Relaxed surfaces of HgBi2S2Se2 (R-3m)

Miller indices refer to the conventional cell with roughly a = 4.1 Å, c = 38.4 Å. A slab's termination, or an adsorbate's site, needn't be the most stable one. Unless it was free, the lattice is the bulk crystal's, which may come from another functional.

A (0001) slab (2 Bi, 1 Hg, 2 S and 2 Se atoms), relaxed in r2SCAN+D4 with the first 3 atoms held:
7
Lattice="4.0704 0 0 -2.0352 3.5251 0 0 0 24.2207" pbc="T T F"
S 2.035 1.175 10.632
Hg 0 0 12.11
S 0 2.35 13.589
Se 0 0 7.224
Bi 0 2.35 8.804
Bi 2.035 1.175 15.417
Se 0 0 16.996
